Relaxed crystal structures

Ag24As7PS32 (Cm), relaxed in r2SCANh:
{"group": "Im", "cell": {"a": 13.945, "b": 15.613, "c": 13.241, "beta": 89.99}, "sites": [["P", "2a", 0.4068, 0, 0.2414], ["As", "2a", 0.9065, 0, 0.2402], ["As", "2a", 0.4082, 0, 0.7421], ["As", "2a", 0.9081, 0, 0.7399], ["Ag", "2a", 0.072, 0, -0.0069], ["Ag", "2a", 0.5727, 0, -0.0002], ["Ag", "2a", 0.074, 0, 0.4986], ["Ag", "2a", 0.5728, 0, 0.4974], ["S", "2a", 0.0502, 0, 0.3055], ["S", "2a", 0.5424, 0, 0.3022], ["S", "2a", 0.0532, 0, 0.8017], ["S", "2a", 0.5527, 0, 0.8056], ["S", "2a", 0.4082, 0, 0.0866], ["S", "2a", 0.9065, 0, 0.076], ["S", "2a", 0.4065, 0, 0.5779], ["S", "2a", 0.9061, 0, 0.5758], ["Ag", "4b", 0.1577, 0.1144, 0.2313], ["Ag", "4b", 0.6525, 0.1154, 0.2314], ["Ag", "4b", 0.1585, 0.1187, 0.7314], ["Ag", "4b", 0.6562, 0.1181, 0.7319], ["S", "4b", 0.3343, 0.1077, 0.2904], ["S", "4b", 0.8289, 0.1141, 0.2917], ["S", "4b", 0.3321, 0.1139, 0.7963], ["S", "4b", 0.8318, 0.1146, 0.7927], ["Ag", "4b", 0.3451, 0.1333, 0.4786], ["Ag", "4b", 0.845, 0.1339, 0.4797], ["Ag", "4b", 0.3447, 0.1323, 0.9856], ["Ag", "4b", 0.8456, 0.1342, 0.9812], ["S", "4b", 0.1691, 0.1352, 0.0427], ["S", "4b", 0.6699, 0.1356, 0.0427], ["S", "4b", 0.171, 0.1356, 0.5422], ["S", "4b", 0.6697, 0.1351, 0.5428], ["Ag", "4b", 0.4259, 0.2478, 0.2497], ["Ag", "4b", 0.9262, 0.2499, 0.2506], ["As", "4b", 0.0938, 0.2498, 0.4901], ["As", "4b", 0.5932, 0.2497, 0.4909], ["S", "4b", 0.4498, 0.2505, 0.0549], ["S", "4b", 0.9491, 0.2511, 0.0554], ["S", "4b", 0.0946, 0.2484, 0.3258], ["S", "4b", 0.5933, 0.2496, 0.3266]]}

Ag23InBAs7S32 (Cm), relaxed in r2SCANh:
{"group": "Im", "cell": {"a": 13.973, "b": 15.486, "c": 13.15, "beta": 90.24}, "sites": [["B", "2a", 0.409, 0, 0.2373], ["As", "2a", 0.9035, 0, 0.2455], ["As", "2a", 0.4023, 0, 0.7447], ["As", "2a", 0.9084, 0, 0.7419], ["Ag", "2a", 0.0879, 0, 0.0152], ["In", "2a", 0.5603, 0, 0.0007], ["Ag", "2a", 0.0994, 0, 0.5287], ["Ag", "2a", 0.5548, 0, 0.4755], ["S", "2a", 0.0414, 0, 0.3238], ["S", "2a", 0.5363, 0, 0.2874], ["S", "2a", 0.0492, 0, 0.8155], ["S", "2a", 0.5535, 0, 0.8061], ["S", "2a", 0.4062, 0, 0.0826], ["S", "2a", 0.9146, 0, 0.08], ["S", "2a", 0.4006, 0, 0.5807], ["S", "2a", 0.9208, 0, 0.5768], ["Ag", "4b", 0.1633, 0.0973, 0.2445], ["Ag", "4b", 0.647, 0.1167, 0.2364], ["Ag", "4b", 0.1564, 0.1052, 0.7265], ["Ag", "4b", 0.6579, 0.1232, 0.7303], ["S", "4b", 0.3394, 0.1011, 0.2763], ["S", "4b", 0.8243, 0.1157, 0.2915], ["S", "4b", 0.3303, 0.1156, 0.7995], ["S", "4b", 0.8326, 0.1167, 0.7906], ["Ag", "4b", 0.3624, 0.1298, 0.4573], ["Ag", "4b", 0.8375, 0.1263, 0.4835], ["Ag", "4b", 0.3436, 0.1345, 0.9907], ["Ag", "4b", 0.8474, 0.1278, 0.9807], ["S", "4b", 0.1722, 0.1411, 0.054], ["S", "4b", 0.666, 0.13, 0.0403], ["S", "4b", 0.1854, 0.1462, 0.5431], ["S", "4b", 0.6624, 0.1292, 0.5402], ["Ag", "4b", 0.4267, 0.2399, 0.254], ["Ag", "4b", 0.9247, 0.2491, 0.2466], ["As", "4b", 0.0908, 0.2479, 0.4862], ["As", "4b", 0.593, 0.2495, 0.491], ["S", "4b", 0.4509, 0.2561, 0.0547], ["S", "4b", 0.9476, 0.2512, 0.0521], ["S", "4b", 0.0933, 0.2445, 0.3219], ["S", "4b", 0.5965, 0.2566, 0.3261]]}

Ag23InBAs7S32 (Cm), relaxed in HSE06:
{"group": "Im", "cell": {"a": 14.015, "b": 15.652, "c": 13.26, "beta": 90.02}, "sites": [["B", "2a", 0.4086, 0, 0.2412], ["As", "2a", 0.9059, 0, 0.243], ["As", "2a", 0.404, 0, 0.7453], ["As", "2a", 0.91, 0, 0.7389], ["Ag", "2a", 0.0684, 0, -0.0057], ["In", "2a", 0.5588, 0, 0.0036], ["Ag", "2a", 0.0837, 0, 0.5041], ["Ag", "2a", 0.5656, 0, 0.4753], ["S", "2a", 0.0492, 0, 0.3066], ["S", "2a", 0.5364, 0, 0.2889], ["S", "2a", 0.0544, 0, 0.8003], ["S", "2a", 0.5535, 0, 0.8096], ["S", "2a", 0.4056, 0, 0.0874], ["S", "2a", 0.9043, 0, 0.078], ["S", "2a", 0.4099, 0, 0.5827], ["S", "2a", 0.9132, 0, 0.5747], ["Ag", "4b", 0.1668, 0.1079, 0.236], ["Ag", "4b", 0.6543, 0.1109, 0.239], ["Ag", "4b", 0.1595, 0.1203, 0.7325], ["Ag", "4b", 0.6604, 0.1227, 0.7338], ["S", "4b", 0.3402, 0.1, 0.2819], ["S", "4b", 0.8294, 0.1148, 0.2928], ["S", "4b", 0.3328, 0.1148, 0.7995], ["S", "4b", 0.8358, 0.1154, 0.7901], ["Ag", "4b", 0.3502, 0.1249, 0.4652], ["Ag", "4b", 0.837, 0.129, 0.484], ["Ag", "4b", 0.3377, 0.1281, 0.9914], ["Ag", "4b", 0.8478, 0.1305, 0.9789], ["S", "4b", 0.1631, 0.1364, 0.0451], ["S", "4b", 0.6634, 0.131, 0.0404], ["S", "4b", 0.1743, 0.144, 0.5434], ["S", "4b", 0.6625, 0.1334, 0.5437], ["Ag", "4b", 0.424, 0.2377, 0.2483], ["Ag", "4b", 0.9266, 0.2497, 0.2431], ["As", "4b", 0.0876, 0.2494, 0.4864], ["As", "4b", 0.5896, 0.2492, 0.4903], ["S", "4b", 0.4462, 0.251, 0.0513], ["S", "4b", 0.9442, 0.2538, 0.0501], ["S", "4b", 0.0924, 0.2462, 0.3232], ["S", "4b", 0.5917, 0.2495, 0.3265]]}

Ag24CAs7HS31 (Cm), relaxed in r2SCANh:
{"group": "Im", "cell": {"a": 13.908, "b": 15.453, "c": 13.277, "beta": 89.63}, "sites": [["C", "2a", 0.4092, 0, 0.2499], ["As", "2a", 0.9027, 0, 0.2432], ["As", "2a", 0.4043, 0, 0.7384], ["As", "2a", 0.9056, 0, 0.7418], ["Ag", "2a", 0.0852, 0, 0.0084], ["Ag", "2a", 0.6043, 0, 0.969], ["Ag", "2a", 0.087, 0, 0.5179], ["Ag", "2a", 0.5531, 0, 0.4879], ["S", "2a", 0.0422, 0, 0.3174], ["S", "2a", 0.5304, 0, 0.3006], ["S", "2a", 0.0474, 0, 0.812], ["S", "2a", 0.5522, 0, 0.7907], ["H", "2a", 0.4163, 0, 0.1683], ["S", "2a", 0.9134, 0, 0.0792], ["S", "2a", 0.3916, 0, 0.5763], ["S", "2a", 0.9117, 0, 0.5776], ["Ag", "4b", 0.1643, 0.1003, 0.2387], ["Ag", "4b", 0.6419, 0.1135, 0.2337], ["Ag", "4b", 0.1521, 0.106, 0.7205], ["Ag", "4b", 0.6569, 0.1256, 0.727], ["S", "4b", 0.3409, 0.0977, 0.2835], ["S", "4b", 0.8218, 0.1143, 0.2922], ["S", "4b", 0.3261, 0.1146, 0.7908], ["S", "4b", 0.8302, 0.117, 0.7924], ["Ag", "4b", 0.362, 0.1352, 0.4627], ["Ag", "4b", 0.8435, 0.1335, 0.482], ["Ag", "4b", 0.3404, 0.1631, 0.9672], ["Ag", "4b", 0.8443, 0.1299, 0.9814], ["S", "4b", 0.1763, 0.1386, 0.0496], ["S", "4b", 0.6685, 0.1343, 0.0444], ["S", "4b", 0.1807, 0.1396, 0.5382], ["S", "4b", 0.6651, 0.1305, 0.5384], ["Ag", "4b", 0.4282, 0.2396, 0.2609], ["Ag", "4b", 0.9236, 0.2482, 0.2512], ["As", "4b", 0.0952, 0.2496, 0.4877], ["As", "4b", 0.595, 0.2503, 0.4908], ["S", "4b", 0.4532, 0.2511, 0.0608], ["S", "4b", 0.9505, 0.248, 0.0555], ["S", "4b", 0.0934, 0.2442, 0.324], ["S", "4b", 0.5991, 0.2563, 0.3274]]}

Ag24CAs7HS31 (Cm), relaxed in r2SCANh:
{"group": "Im", "cell": {"a": 14.179, "b": 15.406, "c": 13.16, "beta": 89.2}, "sites": [["C", "2a", 0.3882, 0, 0.2374], ["As", "2a", 0.9093, 0, 0.2412], ["As", "2a", 0.4011, 0, 0.7469], ["As", "2a", 0.9096, 0, 0.7368], ["Ag", "2a", 0.0526, 0, -0.0127], ["Ag", "2a", 0.5706, 0, 0.0335], ["Ag", "2a", 0.0728, 0, 0.4918], ["Ag", "2a", 0.5865, 0, 0.5526], ["S", "2a", 0.0521, 0, 0.2979], ["H", "2a", 0.4584, 0, 0.2695], ["S", "2a", 0.053, 0, 0.7936], ["S", "2a", 0.5381, 0, 0.8227], ["S", "2a", 0.4044, 0, 0.0987], ["S", "2a", 0.8944, 0, 0.0767], ["S", "2a", 0.4118, 0, 0.5807], ["S", "2a", 0.9072, 0, 0.572], ["Ag", "4b", 0.1614, 0.114, 0.2233], ["Ag", "4b", 0.6927, 0.1588, 0.2201], ["Ag", "4b", 0.1535, 0.1336, 0.7353], ["Ag", "4b", 0.654, 0.1031, 0.7382], ["S", "4b", 0.3278, 0.0976, 0.2839], ["S", "4b", 0.8401, 0.1166, 0.3024], ["S", "4b", 0.3252, 0.1163, 0.7984], ["S", "4b", 0.8307, 0.1146, 0.7899], ["Ag", "4b", 0.3388, 0.1219, 0.4705], ["Ag", "4b", 0.851, 0.1413, 0.492], ["Ag", "4b", 0.3344, 0.1185, 0.9919], ["Ag", "4b", 0.8524, 0.1415, 0.9774], ["S", "4b", 0.1576, 0.1328, 0.0331], ["S", "4b", 0.6753, 0.1345, 0.0371], ["S", "4b", 0.168, 0.135, 0.5429], ["S", "4b", 0.6757, 0.1389, 0.5457], ["Ag", "4b", 0.4069, 0.2397, 0.2451], ["Ag", "4b", 0.934, 0.2552, 0.251], ["As", "4b", 0.0952, 0.251, 0.4867], ["As", "4b", 0.5885, 0.2462, 0.4903], ["S", "4b", 0.4541, 0.2389, 0.0525], ["S", "4b", 0.9465, 0.2617, 0.0551], ["S", "4b", 0.0998, 0.25, 0.3215], ["S", "4b", 0.5753, 0.2373, 0.3245]]}

Ag23GaBAs7S32 (Cm), relaxed in r2SCANh:
{"group": "Im", "cell": {"a": 13.968, "b": 15.373, "c": 13.127, "beta": 90.28}, "sites": [["B", "2a", 0.4126, 0, 0.2356], ["As", "2a", 0.9045, 0, 0.246], ["As", "2a", 0.3994, 0, 0.7491], ["As", "2a", 0.9086, 0, 0.7418], ["Ag", "2a", 0.091, 0, 0.0142], ["Ga", "2a", 0.5591, 0, -0.0023], ["Ag", "2a", 0.1056, 0, 0.5312], ["Ag", "2a", 0.55, 0, 0.4795], ["S", "2a", 0.0413, 0, 0.327], ["S", "2a", 0.5369, 0, 0.2916], ["S", "2a", 0.0493, 0, 0.8159], ["S", "2a", 0.55, 0, 0.8169], ["S", "2a", 0.4186, 0, 0.0776], ["S", "2a", 0.9182, 0, 0.0807], ["S", "2a", 0.3982, 0, 0.5845], ["S", "2a", 0.9251, 0, 0.5768], ["Ag", "4b", 0.1642, 0.0966, 0.2473], ["Ag", "4b", 0.6495, 0.1129, 0.2326], ["Ag", "4b", 0.1545, 0.1058, 0.7244], ["Ag", "4b", 0.6558, 0.1184, 0.7323], ["S", "4b", 0.3413, 0.1015, 0.2704], ["S", "4b", 0.8251, 0.1166, 0.2907], ["S", "4b", 0.3275, 0.1168, 0.8011], ["S", "4b", 0.8321, 0.1172, 0.7898], ["Ag", "4b", 0.3632, 0.1284, 0.4526], ["Ag", "4b", 0.8346, 0.1221, 0.4833], ["Ag", "4b", 0.3431, 0.1322, 0.9926], ["Ag", "4b", 0.8427, 0.1242, 0.9814], ["S", "4b", 0.1723, 0.1419, 0.0561], ["S", "4b", 0.6589, 0.1201, 0.0363], ["S", "4b", 0.1871, 0.1527, 0.5435], ["S", "4b", 0.6611, 0.1277, 0.5421], ["Ag", "4b", 0.43, 0.2416, 0.2525], ["Ag", "4b", 0.9257, 0.2509, 0.2427], ["As", "4b", 0.0886, 0.2517, 0.4848], ["As", "4b", 0.5927, 0.249, 0.4908], ["S", "4b", 0.4493, 0.2573, 0.0528], ["S", "4b", 0.9461, 0.2508, 0.0489], ["S", "4b", 0.0931, 0.2456, 0.3206], ["S", "4b", 0.5991, 0.2542, 0.3257]]}

Ag23SbBAs7S32 (Cm), relaxed in r2SCANh:
{"group": "Im", "cell": {"a": 13.864, "b": 15.793, "c": 13.234, "beta": 88.41}, "sites": [["B", "2a", 0.4025, 0, 0.2269], ["As", "2a", 0.9139, 0, 0.2381], ["As", "2a", 0.4041, 0, 0.7389], ["As", "2a", 0.9068, 0, 0.7421], ["Ag", "2a", 0.0752, 0, -0.0071], ["Sb", "2a", 0.5664, 0, 0.0488], ["Ag", "2a", 0.0624, 0, 0.4837], ["Ag", "2a", 0.5889, 0, 0.5367], ["S", "2a", 0.0603, 0, 0.2916], ["S", "2a", 0.5469, 0, 0.2356], ["S", "2a", 0.0526, 0, 0.7995], ["S", "2a", 0.5443, 0, 0.8106], ["S", "2a", 0.3904, 0, 0.0773], ["S", "2a", 0.9049, 0, 0.0739], ["S", "2a", 0.41, 0, 0.574], ["S", "2a", 0.9003, 0, 0.5775], ["Ag", "4b", 0.1751, 0.1204, 0.236], ["Ag", "4b", 0.6647, 0.1144, 0.2743], ["Ag", "4b", 0.1539, 0.1205, 0.7242], ["Ag", "4b", 0.655, 0.1098, 0.7313], ["S", "4b", 0.3472, 0.1001, 0.2819], ["S", "4b", 0.841, 0.115, 0.2948], ["S", "4b", 0.3272, 0.1139, 0.7903], ["S", "4b", 0.8303, 0.1143, 0.7949], ["Ag", "4b", 0.3519, 0.1261, 0.4663], ["Ag", "4b", 0.8524, 0.1346, 0.4823], ["Ag", "4b", 0.3438, 0.1363, 0.9778], ["Ag", "4b", 0.8426, 0.1324, 0.9831], ["S", "4b", 0.1659, 0.1354, 0.0442], ["S", "4b", 0.6743, 0.1555, 0.0643], ["S", "4b", 0.1688, 0.1268, 0.5348], ["S", "4b", 0.6725, 0.1404, 0.5422], ["Ag", "4b", 0.4204, 0.2444, 0.2507], ["Ag", "4b", 0.9348, 0.2558, 0.2496], ["As", "4b", 0.096, 0.2427, 0.4905], ["As", "4b", 0.5898, 0.2522, 0.4929], ["S", "4b", 0.4497, 0.2487, 0.0552], ["S", "4b", 0.9431, 0.254, 0.0548], ["S", "4b", 0.1007, 0.2508, 0.3261], ["S", "4b", 0.5896, 0.2525, 0.3286]]}

Ag23InBAs7S32 (P1), relaxed in r2SCANh:
{"group": "P1", "cell": {"a": 13.816, "b": 12.318, "c": 13.139, "alpha": 57.89, "beta": 90.33, "gamma": 56.31}, "sites": [["B", "1a", 0.4015, 0.0127, 0.2273], ["In", "1a", 0.5242, 0.2398, 0.1177], ["As", "1a", 0.9069, -0.0115, 0.2443], ["As", "1a", 0.4066, 0.0047, 0.741], ["As", "1a", 0.9057, 0.0008, 0.7412], ["As", "1a", 0.8482, 0.4905, 0.2436], ["As", "1a", 0.3363, 0.5145, 0.7341], ["As", "1a", 0.3473, 0.4965, 0.2459], ["As", "1a", 0.843, 0.4938, 0.7433], ["Ag", "1a", 0.0947, -0.0043, 0.0231], ["Ag", "1a", 0.5724, -0.0341, 0.009], ["Ag", "1a", 0.0969, -0.0034, 0.5254], ["Ag", "1a", 0.5574, -0.0064, 0.4882], ["Ag", "1a", 0.0722, 0.1886, 0.1446], ["Ag", "1a", 0.2658, 0.8043, 0.3405], ["Ag", "1a", 0.7627, 0.751, 0.3545], ["Ag", "1a", 0.0544, 0.2062, 0.6321], ["Ag", "1a", 0.2605, 0.8015, 0.8237], ["Ag", "1a", 0.5342, 0.2467, 0.6081], ["Ag", "1a", 0.7732, 0.7421, 0.8596], ["Ag", "1a", 0.2204, 0.2683, 0.3321], ["Ag", "1a", 0.4949, 0.7444, 0.5901], ["Ag", "1a", 0.7146, 0.2512, 0.3565], ["Ag", "1a", 0.959, 0.7495, 0.6059], ["Ag", "1a", 0.2136, 0.276, 0.8522], ["Ag", "1a", 0.4769, 0.762, 0.1124], ["Ag", "1a", 0.7149, 0.2468, 0.8566], ["Ag", "1a", 0.976, 0.7326, 0.1115], ["Ag", "1a", 0.1657, 0.4956, 0.0043], ["Ag", "1a", 0.6616, 0.5332, 0.4747], ["Ag", "1a", 0.6705, 0.5308, -0.0228], ["Ag", "1a", 0.1781, 0.5003, 0.5017], ["S", "1a", 0.0399, -0.0006, 0.3177], ["S", "1a", 0.5413, 0.0021, 0.29], ["S", "1a", 0.0528, -0.0101, 0.8224], ["S", "1a", 0.5571, 0.0014, 0.799], ["S", "1a", 0.3965, 0.0204, 0.0787], ["S", "1a", 0.9155, -0.0066, 0.0774], ["S", "1a", 0.3919, 0.005, 0.5762], ["S", "1a", 0.9175, -0.0013, 0.5766], ["S", "1a", 0.2376, 0.2091, 0.1796], ["S", "1a", 0.4417, 0.8078, 0.3776], ["S", "1a", 0.7096, 0.2279, 0.1743], ["S", "1a", 0.9391, 0.7645, 0.4062], ["S", "1a", 0.219, 0.2305, 0.6842], ["S", "1a", 0.4444, 0.778, 0.9124], ["S", "1a", 0.7169, 0.2363, 0.671], ["S", "1a", 0.9379, 0.7738, 0.9021], ["S", "1a", 0.034, 0.2808, 0.9093], ["S", "1a", 0.322, 0.7136, 0.1924], ["S", "1a", 0.5267, 0.2693, 0.9111], ["S", "1a", 0.8058, 0.7227, 0.1792], ["S", "1a", 0.0405, 0.2781, 0.4084], ["S", "1a", 0.3267, 0.7214, 0.6815], ["S", "1a", 0.5346, 0.2577, 0.4093], ["S", "1a", 0.7927, 0.7324, 0.6741], ["S", "1a", 0.1874, 0.5265, 0.7923], ["S", "1a", 0.7017, 0.49, 0.3023], ["S", "1a", 0.6965, 0.4922, 0.8041], ["S", "1a", 0.1985, 0.502, 0.3027], ["S", "1a", 0.8615, 0.4727, 0.0872], ["S", "1a", 0.3434, 0.513, 0.5697], ["S", "1a", 0.3384, 0.5146, 0.0642], ["S", "1a", 0.8531, 0.4811, 0.5844]]}

Ag23CdCAs7S32 (P1), relaxed in r2SCANh:
{"group": "P1", "cell": {"a": 13.835, "b": 12.284, "c": 13.128, "alpha": 57.95, "beta": 90.43, "gamma": 56.11}, "sites": [["C", "1a", 0.4031, 0.0066, 0.2343], ["Cd", "1a", 0.5189, 0.2405, 0.1133], ["As", "1a", 0.9032, -0.0051, 0.2428], ["As", "1a", 0.4083, 0.001, 0.7474], ["As", "1a", 0.9075, 0.0003, 0.7413], ["As", "1a", 0.8497, 0.4909, 0.2429], ["As", "1a", 0.3413, 0.5088, 0.7348], ["As", "1a", 0.3453, 0.4971, 0.2444], ["As", "1a", 0.8426, 0.4969, 0.7428], ["Ag", "1a", 0.096, -0.0056, 0.0224], ["Ag", "1a", 0.5647, -0.0194, 0.0083], ["Ag", "1a", 0.0996, -0.0048, 0.5298], ["Ag", "1a", 0.5507, -0.0046, 0.4866], ["Ag", "1a", 0.0668, 0.1931, 0.144], ["Ag", "1a", 0.2579, 0.8076, 0.3342], ["Ag", "1a", 0.7578, 0.756, 0.3515], ["Ag", "1a", 0.0562, 0.2072, 0.6274], ["Ag", "1a", 0.265, 0.7952, 0.8302], ["Ag", "1a", 0.532, 0.2458, 0.6074], ["Ag", "1a", 0.7735, 0.7501, 0.8555], ["Ag", "1a", 0.2317, 0.2597, 0.3379], ["Ag", "1a", 0.4961, 0.7382, 0.5905], ["Ag", "1a", 0.7138, 0.2479, 0.358], ["Ag", "1a", 0.9598, 0.7492, 0.6046], ["Ag", "1a", 0.2123, 0.2789, 0.8543], ["Ag", "1a", 0.485, 0.7527, 0.1209], ["Ag", "1a", 0.714, 0.2505, 0.8543], ["Ag", "1a", 0.9706, 0.7416, 0.1091], ["Ag", "1a", 0.1746, 0.4871, 0.0072], ["Ag", "1a", 0.6637, 0.5284, 0.4816], ["Ag", "1a", 0.6736, 0.5059, -0.0052], ["Ag", "1a", 0.175, 0.502, 0.5009], ["S", "1a", 0.0386, -0.0003, 0.3213], ["S", "1a", 0.532, -0.0013, 0.2917], ["S", "1a", 0.0516, -0.0045, 0.8188], ["S", "1a", 0.5563, 0.0012, 0.8041], ["S", "1a", 0.395, 0.016, 0.0896], ["S", "1a", 0.9157, -0.0017, 0.0764], ["S", "1a", 0.3933, -0.0029, 0.585], ["S", "1a", 0.9199, -0.0023, 0.5771], ["S", "1a", 0.2435, 0.1973, 0.1863], ["S", "1a", 0.4366, 0.8111, 0.374], ["S", "1a", 0.7074, 0.229, 0.1743], ["S", "1a", 0.9348, 0.7686, 0.403], ["S", "1a", 0.2195, 0.2291, 0.6892], ["S", "1a", 0.4481, 0.773, 0.9197], ["S", "1a", 0.7156, 0.2353, 0.6707], ["S", "1a", 0.9426, 0.7705, 0.9044], ["S", "1a", 0.0339, 0.2815, 0.9109], ["S", "1a", 0.3234, 0.712, 0.1944], ["S", "1a", 0.53, 0.2649, 0.9078], ["S", "1a", 0.8031, 0.7264, 0.1774], ["S", "1a", 0.0449, 0.2778, 0.4052], ["S", "1a", 0.3299, 0.7173, 0.6847], ["S", "1a", 0.5336, 0.2548, 0.4103], ["S", "1a", 0.7904, 0.7381, 0.6708], ["S", "1a", 0.1896, 0.5268, 0.7916], ["S", "1a", 0.7092, 0.4818, 0.3097], ["S", "1a", 0.6974, 0.4942, 0.8047], ["S", "1a", 0.1963, 0.504, 0.3019], ["S", "1a", 0.8573, 0.479, 0.083], ["S", "1a", 0.3408, 0.5161, 0.5656], ["S", "1a", 0.3341, 0.5179, 0.0659], ["S", "1a", 0.854, 0.4822, 0.585]]}
